Relaxed structures from a DFT study of AlMe3 adsorbed on a free monolayer of WSe2

They can include metastable forms and reference structures, such as a clean host or a free molecule. Learned potentials proposed many of the starting structures, and made any amorphous part.

A slab (AlC3H9Se32W16), relaxed in r2SCAN+rVV10 with the first atom held:
61
Lattice="13.1999 0 0 -6.5999 11.4314 0 0 0 24" pbc="T T F"
Se 1.65 0.953 5
Se 4.951 0.952 5.002
Se 8.25 0.957 4.997
Se 11.55 0.955 4.998
Se -0.001 3.816 4.997
Se 3.3 3.813 4.998
Se 6.599 3.811 4.997
Se 9.902 3.813 4.997
Se -1.653 6.673 5.002
Se 1.65 6.672 4.998
Se 4.952 6.672 4.998
Se 8.253 6.673 5
Se -3.3 9.529 5.021
Se -0.002 9.531 4.999
Se 3.303 9.529 4.997
Se 6.604 9.532 5.002
W -0.001 1.91 6.66
W 3.301 1.908 6.663
W 6.6 1.908 6.664
W 9.901 1.908 6.663
W -1.65 4.767 6.664
W 1.65 4.766 6.662
W 4.951 4.766 6.662
W 8.249 4.764 6.66
W -3.3 7.615 6.675
W 0 7.624 6.663
W 3.301 7.625 6.662
W 6.601 7.624 6.663
W -4.957 10.487 6.675
W -1.641 10.486 6.675
W 1.653 10.482 6.659
W 4.951 10.482 6.664
Se 1.646 0.968 8.326
Se 4.951 0.962 8.335
Se 8.251 0.955 8.328
Se 11.551 0.957 8.328
Se 0 3.814 8.327
Se 3.3 3.814 8.327
Se 6.601 3.813 8.327
Se 9.899 3.813 8.328
Se -1.644 6.668 8.335
Se 1.651 6.671 8.327
Se 4.95 6.671 8.327
Se 8.242 6.662 8.326
Se -3.299 9.529 8.335
Se 0.014 9.527 8.325
Se 3.3 9.529 8.327
Se 6.595 9.526 8.335
H -3.439 6.928 11.056
H -0.966 10.692 11.056
H -5.462 10.953 11.062
H 2.533 0.581 11.3
H 8.146 7.603 11.304
H -0.742 8.956 11.299
Al -3.289 9.524 11.302
C -4 7.715 11.567
C -1.367 9.811 11.565
C -4.497 11.045 11.568
H -3.919 7.497 12.64
H -1.218 9.986 12.639
H -4.719 11.088 12.642

A slab (AlC3H9Se32W16), relaxed in r2SCAN+rVV10 with the first atom held:
61
Lattice="13.1999 0 0 -6.5999 11.4314 0 0 0 24" pbc="T T F"
Se 1.65 0.953 5
Se 4.948 0.954 4.979
Se 8.253 0.952 4.976
Se 11.553 0.955 4.982
Se 0 3.808 4.979
Se 3.3 3.807 4.982
Se 6.599 3.812 4.977
Se 9.899 3.809 4.977
Se -1.651 6.671 4.977
Se 1.65 6.667 4.979
Se 4.948 6.665 4.977
Se 8.252 6.668 4.976
Se -3.303 9.528 4.982
Se -0.001 9.527 4.979
Se 3.301 9.526 4.978
Se 6.602 9.527 4.979
W 6.603 1.906 6.639
W 9.901 1.905 6.644
W -1.652 4.765 6.639
W 1.65 4.762 6.644
W 4.949 4.762 6.644
W 8.25 4.763 6.641
W -3.3 7.622 6.644
W -0.001 7.621 6.642
W 3.3 7.62 6.642
W 6.599 7.618 6.638
W -1.651 10.479 6.644
W 1.65 10.479 6.642
W 4.95 10.479 6.643
W -0.007 1.91 6.654
W 3.308 1.909 6.654
W -4.951 10.47 6.653
Se 1.65 0.952 8.314
Se 4.964 0.951 8.304
Se 8.25 0.953 8.307
Se 11.545 0.951 8.316
Se -0.006 3.822 8.305
Se 3.301 3.815 8.316
Se 6.601 3.809 8.307
Se 9.9 3.812 8.307
Se -1.651 6.668 8.307
Se 1.65 6.669 8.308
Se 4.95 6.668 8.307
Se 8.249 6.668 8.307
Se -3.296 9.523 8.316
Se 0.001 9.526 8.308
Se 3.3 9.525 8.308
Se 6.592 9.514 8.304
H 4.099 1.84 11.147
H -0.358 2.596 11.146
H -5.386 9.792 11.136
H 4.114 0.072 11.181
H 1.164 3.496 11.192
H 6.275 10.662 11.186
Al 1.652 0.933 11.28
C 3.594 0.959 11.55
C -5.894 10.668 11.548
C 0.656 2.599 11.555
H 3.757 0.984 12.636
H 0.548 2.723 12.641
H -5.947 10.508 12.634

A slab (AlC3H9Se32W16), relaxed in r2SCAN+rVV10 with the first atom held:
61
Lattice="13.1999 0 0 -6.5999 11.4314 0 0 0 24" pbc="T T F"
Se 1.65 0.953 5
Se 4.954 0.951 5.001
Se 8.252 0.952 5.005
Se 11.552 0.956 5.001
Se 0.005 3.813 5.007
Se 3.3 3.813 5.004
Se 6.601 3.811 5.005
Se 9.903 3.811 5.005
Se -1.646 6.669 5.005
Se 1.651 6.669 5.025
Se 4.948 6.67 5.007
Se 8.249 6.667 5.001
Se -3.298 9.528 5
Se 0.002 9.523 5.007
Se 3.301 9.524 5.005
Se 6.602 9.525 5
W 0.002 1.906 6.668
W 3.303 1.903 6.663
W 6.601 1.905 6.668
W 9.902 1.905 6.668
W -1.648 4.763 6.67
W 1.653 4.754 6.679
W 4.951 4.764 6.67
W 8.251 4.764 6.668
W -3.301 7.622 6.663
W -0.006 7.625 6.679
W 3.309 7.626 6.679
W 6.601 7.621 6.668
W -4.948 10.479 6.665
W -1.648 10.479 6.668
W 1.651 10.478 6.67
W 4.954 10.481 6.663
Se 1.653 0.952 8.33
Se 4.95 0.952 8.331
Se 8.252 0.953 8.334
Se 11.553 0.952 8.332
Se -0.002 3.805 8.34
Se 3.308 3.798 8.33
Se 6.602 3.81 8.334
Se 9.901 3.811 8.334
Se -1.662 6.669 8.33
Se 1.651 6.669 8.339
Se 4.958 6.668 8.34
Se 8.252 6.67 8.332
Se -3.3 9.526 8.331
Se -0.001 9.532 8.34
Se 3.309 9.538 8.33
Se 6.602 9.528 8.331
H 3.801 5.213 11.12
H -0.695 5.528 11.114
H 1.815 9.275 11.108
H 2.372 4.18 11.247
Al 1.641 6.678 11.306
H -0.898 7.279 11.263
H 3.432 8.576 11.263
C 2.811 5.126 11.573
C -0.285 6.43 11.575
C 2.39 8.47 11.574
H 2.974 5.037 12.655
H -0.437 6.318 12.657
H 2.366 8.663 12.655
